Relaxed structures: Zr3IrGa5

In Zr3IrGa5, one Ga atom in 15 (12-fold site) was replaced by Al or Sn. All runs used one cell of 27 atoms, in which the atoms and the lattice relaxed.

Zr3IrGa5 (P31m), relaxed in HSE06:
{"group": "P31m", "cell": {"a": 6.676, "c": 4.04}, "sites": [["Ga", "2b", "1/3", "2/3", 0.4999], ["Ga", "3c", 0, 0.2459, 0.5002], ["Ir", "1a", 0, 0, 0.0002], ["Zr", "3c", 0, 0.5909, 0.9998]]}

Al substituting for Ga (12-fold site) in Zr3IrGa5 (P31m), 1 in 15, relaxed in r2SCAN:
27
Lattice="-3.3303 5.7924 -4.0467 6.6608 0 -4.0468 -3.3303 -5.7924 -4.0467" pbc="T T T"
Ga 0.807 -1.432 -10.119
Al -1.569 0 -10.113
Ga 0.807 1.432 -10.119
Zr 1.964 -3.412 -8.098
Zr -1.361 -2.382 -8.083
Zr -3.933 0 -8.093
Ir -0.015 0 -8.09
Zr 2.723 0 -8.093
Zr -1.361 2.382 -8.083
Zr 1.964 3.412 -8.098
Ga 0.019 -3.882 -6.067
Ga -3.34 -1.93 -6.073
Ga 3.327 -1.929 -6.073
Ga 0.814 -1.434 -6.065
Ga -1.648 0 -6.068
Ga 0.814 1.434 -6.065
Ga -3.34 1.93 -6.073
Ga 3.327 1.929 -6.073
Ga 0.019 3.882 -6.067
Zr -1.364 -2.37 -4.054
Zr 2.731 0 -4.05
Zr -1.364 2.37 -4.054
Ir -0.002 0 -4.045
Ir 6.642 0 -4.049
Ga 0.823 -1.433 -2.023
Ga -1.645 0 -2.026
Ga 0.823 1.433 -2.023

Al substituting for Ga (12-fold site) in Zr3IrGa5 (P31m), 1 in 15, relaxed in PBEsol:
27
Lattice="-3.3122 5.7601 -4.0132 6.6246 0 -4.0132 -3.3122 -5.7601 -4.0132" pbc="T T T"
Ga 0.808 -1.427 -10.035
Al -1.57 0 -10.029
Ga 0.808 1.427 -10.035
Zr 1.951 -3.387 -8.034
Zr -1.355 -2.373 -8.015
Zr -3.909 0 -8.025
Ir -0.012 0 -8.023
Zr 2.716 0 -8.027
Zr -1.355 2.373 -8.015
Zr 1.951 3.387 -8.034
Ga 0.018 -3.859 -6.016
Ga -3.32 -1.92 -6.023
Ga 3.308 -1.92 -6.022
Ga 0.812 -1.431 -6.015
Ga -1.644 0 -6.019
Ga 0.812 1.431 -6.015
Ga -3.32 1.92 -6.023
Ga 3.308 1.92 -6.022
Ga 0.018 3.859 -6.016
Zr -1.36 -2.362 -4.02
Ir -0.004 0 -4.011
Zr 2.718 0 -4.017
Ir 6.607 0 -4.016
Zr -1.36 2.362 -4.02
Ga 0.821 -1.429 -2.007
Ga -1.642 0 -2.008
Ga 0.821 1.429 -2.007

Al substituting for Ga (12-fold site) in Zr3IrGa5 (P31m), 1 in 15, relaxed in HSE06:
27
Lattice="-3.3314 5.7903 -4.0435 6.6629 0 -4.0436 -3.3314 -5.7903 -4.0435" pbc="T T T"
Ga 0.809 -1.427 -10.111
Al -1.571 0 -10.106
Ga 0.809 1.427 -10.111
Zr 1.966 -3.414 -8.093
Zr -1.361 -2.378 -8.077
Zr -3.937 0 -8.086
Ir -0.017 0 -8.087
Zr 2.72 0 -8.086
Zr -1.361 2.378 -8.077
Zr 1.966 3.414 -8.093
Ga 0.018 -3.879 -6.062
Ga -3.34 -1.93 -6.067
Ga 3.328 -1.93 -6.068
Ga 0.813 -1.429 -6.062
Ga -1.644 0 -6.063
Ga 0.813 1.429 -6.062
Ga -3.34 1.93 -6.067
Ga 3.328 1.93 -6.068
Ga 0.018 3.879 -6.062
Zr -1.363 -2.366 -4.05
Zr -1.363 2.366 -4.05
Ir 0 0 -4.042
Zr 2.729 0 -4.047
Ir 6.645 0 -4.043
Ga 0.821 -1.428 -2.021
Ga -1.641 0 -2.025
Ga 0.821 1.428 -2.021

Sn substituting for Ga (12-fold site) in Zr3IrGa5 (P31m), 1 in 15, relaxed in r2SCAN:
27
Lattice="-3.3759 5.7955 -4.046 6.7543 0 -4.0481 -3.3759 -5.7955 -4.046" pbc="T T T"
Ga 0.896 -1.442 -10.115
Sn -1.697 0 -10.123
Ga 0.896 1.442 -10.115
Zr 2.003 -3.399 -8.103
Zr -1.379 -2.375 -8.103
Ir -6.706 0 -8.109
Zr -4.014 0 -8.077
Ir 0.077 0 -8.08
Zr 2.809 0 -8.09
Zr -1.379 2.375 -8.103
Zr 2.003 3.399 -8.103
Ga -0.076 -3.792 -6.071
Ga -3.349 -1.929 -6.077
Ga 3.382 -1.933 -6.059
Ga 0.849 -1.421 -6.062
Ga -1.643 0 -6.094
Ga 0.849 1.421 -6.062
Ga -3.349 1.929 -6.077
Ga 3.382 1.933 -6.059
Ga -0.076 3.792 -6.071
Ga 5.082 0 -6.045
Zr 2.687 0 -4.065
Zr -1.397 -2.358 -4.026
Ir -0.033 0 -4.047
Zr -1.397 2.358 -4.026
Ga 0.807 -1.433 -2.035
Ga 0.807 1.433 -2.035

Sn substituting for Ga (12-fold site) in Zr3IrGa5 (P31m), 1 in 15, relaxed in PBEsol:
27
Lattice="-3.3564 5.7584 -4.0137 6.7152 0 -4.0157 -3.3564 -5.7584 -4.0137" pbc="T T T"
Ga 0.893 -1.435 -10.034
Sn -1.691 0 -10.043
Ga 0.893 1.435 -10.034
Zr 1.984 -3.368 -8.037
Zr -1.38 -2.367 -8.04
Ir -6.664 0 -8.043
Zr -3.98 0 -8.014
Ir 0.078 0 -8.016
Zr 2.804 0 -8.025
Zr -1.38 2.367 -8.04
Zr 1.984 3.368 -8.037
Ga -0.077 -3.766 -6.024
Ga -3.33 -1.915 -6.028
Ga 3.363 -1.922 -6.01
Ga 0.848 -1.415 -6.013
Ga -1.637 0 -6.048
Ga 5.049 0 -5.994
Ga 0.848 1.415 -6.013
Ga -3.33 1.915 -6.028
Ga 3.363 1.922 -6.01
Ga -0.077 3.766 -6.024
Zr -1.394 -2.352 -3.993
Ir -0.032 0 -4.015
Zr 2.684 0 -4.031
Zr -1.394 2.352 -3.993
Ga 0.804 -1.428 -2.019
Ga 0.804 1.428 -2.019

Sn substituting for Ga (12-fold site) in Zr3IrGa5 (P31m), 1 in 15, relaxed in HSE06:
27
Lattice="-3.3724 5.7941 -4.0447 6.7471 0 -4.0467 -3.3724 -5.7941 -4.0447" pbc="T T T"
Ga 0.892 -1.437 -10.112
Sn -1.692 0 -10.118
Ga 0.892 1.437 -10.112
Zr 1.999 -3.398 -8.1
Zr -1.378 -2.377 -8.099
Ir -6.704 0 -8.103
Zr -4.011 0 -8.075
Ir 0.071 0 -8.08
Zr 2.805 0 -8.087
Zr -1.378 2.377 -8.099
Zr 1.999 3.398 -8.1
Ga -0.072 -3.794 -6.069
Ga -3.346 -1.929 -6.075
Ga 3.378 -1.933 -6.058
Ga 0.845 -1.416 -6.061
Ga -1.637 0 -6.092
Ga 0.845 1.416 -6.061
Ga -3.346 1.929 -6.075
Ga 3.378 1.933 -6.058
Ga -0.072 3.794 -6.069
Zr 2.688 0 -4.063
Zr -1.393 -2.358 -4.026
Ir -0.03 0 -4.046
Zr -1.393 2.358 -4.026
Ga 0.805 -1.426 -2.032
Ga -1.666 0 -1.998
Ga 0.805 1.426 -2.032
